Relaxed crystal structures

ZrW2O8 (C2/c), relaxed in r2SCAN+rVV10:
{"group": "C2/c", "cell": {"a": 11.821, "b": 7.505, "c": 7.444, "beta": 122.07}, "sites": [["Zr", "4e", 0, 0.0213, 0.25], ["W", "8f", 0.2289, 0.2701, 0.762], ["O", "8f", 0.0912, 0.1159, 0.58], ["O", "8f", 0.1576, 0.4755, 0.6639], ["O", "8f", 0.1405, 0.2148, 0.2914], ["O", "8f", 0.1508, 0.1746, 0.938]]}

TiW2O8 (C2/c), relaxed in r2SCAN+rVV10:
{"group": "C2/c", "cell": {"a": 11.499, "b": 7.258, "c": 7.301, "beta": 122.54}, "sites": [["Ti", "4e", 0, 0.0192, 0.25], ["W", "8f", 0.2299, 0.2705, 0.7588], ["O", "8f", 0.0858, 0.1159, 0.5749], ["O", "8f", 0.1568, 0.4861, 0.6612], ["O", "8f", 0.1355, 0.2023, 0.2958], ["O", "8f", 0.1473, 0.1722, 0.9332]]}

SnW2O8 (C2/c), relaxed in r2SCAN+rVV10:
{"group": "C2/c", "cell": {"a": 11.781, "b": 7.428, "c": 7.492, "beta": 123.09}, "sites": [["Sn", "4e", 0, 0.0192, 0.25], ["W", "8f", 0.2316, 0.2712, 0.7617], ["O", "8f", 0.0921, 0.1179, 0.5782], ["O", "8f", 0.1594, 0.4793, 0.6612], ["O", "8f", 0.1355, 0.214, 0.2867], ["O", "8f", 0.1496, 0.1748, 0.9324]]}
